Relaxed surfaces of N3Ti4ZnCu (Cm)

Miller indices refer to the conventional cell with roughly a = 5.1 Å, b = 8.9 Å, c = 13.3 Å, beta = 90.0°. A slab's termination, or an adsorbate's site, needn't be the most stable one. Unless it was free, the lattice is the bulk crystal's, which may come from another functional.

A (13-3) slab (15 Cu, 45 N, 60 Ti and 15 Zn atoms), relaxed in r2SCAN with the first 33 atoms held:
135
Lattice="8.9259 0 0 4.431 15.4196 0 0 0 24.5272" pbc="T T F"
Ti 1.489 4.422 10.446
Ti 4.466 4.377 10.484
Ti 7.432 4.429 10.458
Ti 7.402 12.317 11.812
Ti 10.37 12.323 11.824
Ti 4.434 12.23 11.877
Zn 11.612 9.945 12.032
Cu 6.184 9.974 12.011
N 5.91 13.709 12.007
N 8.888 13.718 12.022
N 11.877 13.706 12.001
Ti 4.429 15.184 12.142
Ti 7.411 15.194 12.15
Ti 10.373 15.19 12.152
N 1.486 1.287 12.263
N 4.462 1.282 12.267
N 7.436 1.287 12.264
Cu 10.251 7.924 12.29
Zn 7.591 7.987 12.346
Ti 2.971 2.802 12.384
Ti 5.955 2.807 12.382
Ti 8.925 2.799 12.378
Cu 8.896 10.203 12.406
N 1.494 4.279 12.511
N 4.459 4.288 12.527
N 7.435 4.281 12.517
Zn 4.527 8.064 12.479
Ti 2.97 5.716 12.69
Ti 5.954 5.709 12.677
Ti 8.931 5.664 12.715
Ti 11.866 13.604 14.043
Ti 8.899 13.518 14.108
Ti 5.908 13.611 14.055
Ti 7.376 9.863 7.421
Ti 10.364 9.889 7.413
N 5.898 11.209 7.406
N 8.868 11.203 7.433
N 11.853 11.221 7.417
Ti 4.4 9.859 7.501
Zn 2.891 7.558 7.713
Ti 4.42 12.682 7.761
Ti 7.393 12.684 7.766
Ti 10.365 12.689 7.771
N 5.909 14.168 7.755
N 8.88 14.165 7.756
N 11.858 14.168 7.756
Ti 2.969 0.201 8.034
Ti 5.941 0.197 8.038
Ti 8.919 0.196 8.035
N 1.479 1.704 7.969
N 4.452 1.696 7.969
N 7.435 1.694 7.97
Zn 4.587 5.517 8.027
Zn 7.445 5.661 8.009
Cu 5.792 7.723 8.083
Cu 8.903 7.797 8.098
Cu 10.17 5.603 8.209
Ti 5.944 3.046 8.251
Ti 2.972 3.07 8.253
Ti 8.919 3.06 8.257
Ti 8.893 10.949 9.612
Ti 5.898 11.023 9.557
Ti 11.855 11.039 9.562
Cu 10.617 8.737 9.776
N 4.423 12.447 9.784
N 7.406 12.433 9.762
N 10.363 12.442 9.771
Zn 7.251 8.711 9.881
Ti 5.907 13.902 9.926
Ti 8.886 13.904 9.918
Ti 11.868 13.908 9.923
N 2.966 0 10.017
N 8.922 -0.001 10.018
N 10.377 15.417 10.019
Cu 4.41 8.893 10.093
Ti 1.486 1.543 10.151
Ti 4.46 1.529 10.158
Ti 7.429 1.535 10.161
Zn 3.076 6.709 10.188
N 2.97 3.004 10.292
N 5.956 3 10.293
N 8.918 3.01 10.291
Cu 5.768 6.706 10.323
Zn 9.004 6.783 10.313
Zn 7.206 11.235 14.228
Cu 10.57 11.264 14.186
N 4.426 14.998 14.229
N 7.418 14.981 14.234
N 10.374 14.983 14.234
Ti 1.482 1.038 14.375
Ti 4.467 1.025 14.37
Ti 7.442 1.044 14.368
Cu 4.429 11.42 14.43
N 2.978 2.57 14.512
N 5.949 2.572 14.51
N 8.929 2.572 14.51
Cu 5.833 9.197 14.545
Ti 1.492 4.088 14.604
Ti 4.465 4.084 14.604
Ti 7.439 4.081 14.609
Zn 3.115 9.251 14.56
Zn 8.901 9.305 14.691
N 5.96 5.542 14.754
N 2.972 5.551 14.757
N 8.929 5.557 14.764
Ti 4.475 6.953 14.976
Ti 7.434 6.993 14.953
Ti 10.418 7.01 14.953
Cu 6.113 12.445 16.296
Cu 8.993 12.374 16.341
Ti 4.433 14.912 16.265
Ti 7.408 14.919 16.262
Ti 10.385 14.938 16.266
Cu 10.438 10.217 16.449
Zn 11.655 12.414 16.443
Ti 2.975 2.367 16.493
Ti 5.956 2.371 16.492
Ti 8.929 2.36 16.492
N 1.493 0.862 16.556
N 4.464 0.868 16.555
N 7.445 0.869 16.558
Zn 4.507 10.421 16.75
Zn 7.479 10.365 16.732
N 1.493 3.816 16.769
N 4.466 3.814 16.772
N 7.444 3.817 16.773
Ti 2.98 5.3 16.764
Ti 5.957 5.302 16.766
Ti 8.932 5.293 16.761
N 4.47 6.765 17.119
N 7.444 6.769 17.11
N 10.428 6.769 17.116
Ti 2.993 8.116 17.084
Ti 5.955 8.111 17.067
Ti 8.938 8.089 17.141

A (203) slab (15 Cu, 45 N, 60 Ti and 15 Zn atoms), relaxed in r2SCAN with the first 33 atoms held:
135
Lattice="8.922 0 0 4.461 15.4524 0 0 0 24.4614" pbc="T T F"
Ti 4.461 12.267 10.387
Ti 7.427 12.366 10.429
Ti 10.417 12.366 10.429
Ti 1.479 4.43 11.828
Ti 4.461 4.377 11.805
Ti 7.443 4.43 11.828
N 2.963 2.998 11.992
N 5.959 2.998 11.992
N 8.922 2.999 11.986
Cu 8.922 6.782 11.986
Ti 1.491 1.517 12.119
Ti 4.461 1.518 12.129
Ti 7.431 1.517 12.119
Zn 4.461 8.912 12.062
N 2.974 0.002 12.233
N 5.948 0.002 12.233
N 4.461 15.449 12.231
Zn 3.063 6.648 12.269
Zn 5.859 6.648 12.269
Ti 5.941 13.937 12.34
Ti 11.903 13.937 12.34
Ti 8.922 13.935 12.352
Cu 7.171 8.716 12.47
Cu 10.672 8.716 12.47
N 4.461 12.461 12.471
N 7.449 12.456 12.48
N 10.395 12.456 12.48
Ti 8.922 10.971 12.614
Ti 5.956 11.07 12.657
Ti 11.888 11.07 12.657
Ti 8.922 3.081 14.032
Ti 2.982 3.134 14.055
Ti 5.94 3.134 14.055
N 2.979 5.504 7.413
N 5.943 5.504 7.413
N 8.922 5.488 7.375
Ti 7.438 6.823 7.428
Ti 10.406 6.823 7.428
Ti 4.461 6.85 7.396
N 2.974 2.548 7.735
N 5.948 2.548 7.735
N 8.922 2.545 7.738
Ti 1.489 4.023 7.748
Ti 7.433 4.023 7.748
Ti 4.461 4.039 7.755
Zn 2.82 9.115 7.828
Zn 6.102 9.115 7.828
N 4.461 15.048 7.945
N 7.433 15.052 7.938
N 10.411 15.052 7.938
Ti 1.486 1.097 8.011
Ti 4.461 1.097 8.007
Ti 7.436 1.097 8.011
Cu 8.922 8.964 8.016
Zn 4.461 11.168 7.995
Cu 7.571 11.187 8.171
Cu 10.273 11.187 8.171
Ti 5.95 13.682 8.221
Ti 8.922 13.691 8.232
Ti 11.894 13.682 8.221
Ti 8.922 5.697 9.531
Ti 2.99 5.721 9.573
Ti 5.932 5.721 9.573
Cu 4.461 8.064 9.694
N 1.494 4.279 9.754
N 4.461 4.273 9.756
N 7.428 4.279 9.754
Ti 2.972 2.807 9.899
Ti 5.95 2.807 9.899
Ti 8.922 2.817 9.911
N 1.482 1.295 9.991
N 4.461 1.294 9.992
N 7.44 1.295 9.991
Zn 7.427 7.938 10.031
Zn 10.417 7.938 10.031
Ti 4.461 15.2 10.128
Ti 7.433 15.215 10.124
Ti 10.411 15.215 10.124
Cu 6.043 10.062 10.208
Zn 8.922 10.068 10.172
Cu 11.801 10.062 10.208
N 5.935 13.735 10.255
N 11.909 13.735 10.255
N 8.922 13.757 10.267
N 1.496 1.708 14.208
N 4.461 1.72 14.219
N 7.426 1.708 14.208
Zn 7.457 5.452 14.239
Zn 10.387 5.452 14.239
Ti 2.977 0.246 14.341
Ti 5.945 0.246 14.341
Ti 8.922 0.238 14.344
Cu 4.461 5.404 14.26
Zn 8.922 7.602 14.392
N 5.953 14.16 14.475
N 8.922 14.159 14.475
N 11.891 14.16 14.475
Ti 7.444 12.64 14.56
Ti 10.4 12.64 14.56
Ti 4.461 12.653 14.575
Cu 2.992 7.495 14.661
Cu 5.93 7.495 14.661
N 5.94 11.184 14.713
N 8.922 11.175 14.709
N 11.904 11.184 14.713
Ti 4.461 9.717 14.861
Ti 7.422 9.762 14.928
Ti 10.422 9.762 14.928
Ti 1.483 1.752 16.247
Ti 7.439 1.752 16.247
Ti 4.461 1.779 16.257
Cu 8.922 4.302 16.308
Cu 7.551 6.49 16.44
Cu 10.293 6.49 16.44
N 2.978 0.403 16.526
N 5.944 0.403 16.526
N 8.922 0.397 16.537
Zn 2.715 4.295 16.488
Zn 6.207 4.295 16.488
Ti 5.949 14.352 16.459
Ti 8.922 14.358 16.457
Ti 11.895 14.352 16.459
Zn 4.461 6.343 16.581
Ti 5.946 11.422 16.716
Ti 8.922 11.434 16.727
Ti 11.898 11.422 16.716
N 4.461 12.903 16.735
N 7.435 12.907 16.733
N 10.409 12.907 16.733
Ti 8.922 8.631 17.045
N 4.461 9.939 17.036
Ti 2.971 8.61 17.052
Ti 5.951 8.61 17.052
N 7.43 9.959 17.087
N 10.414 9.959 17.087
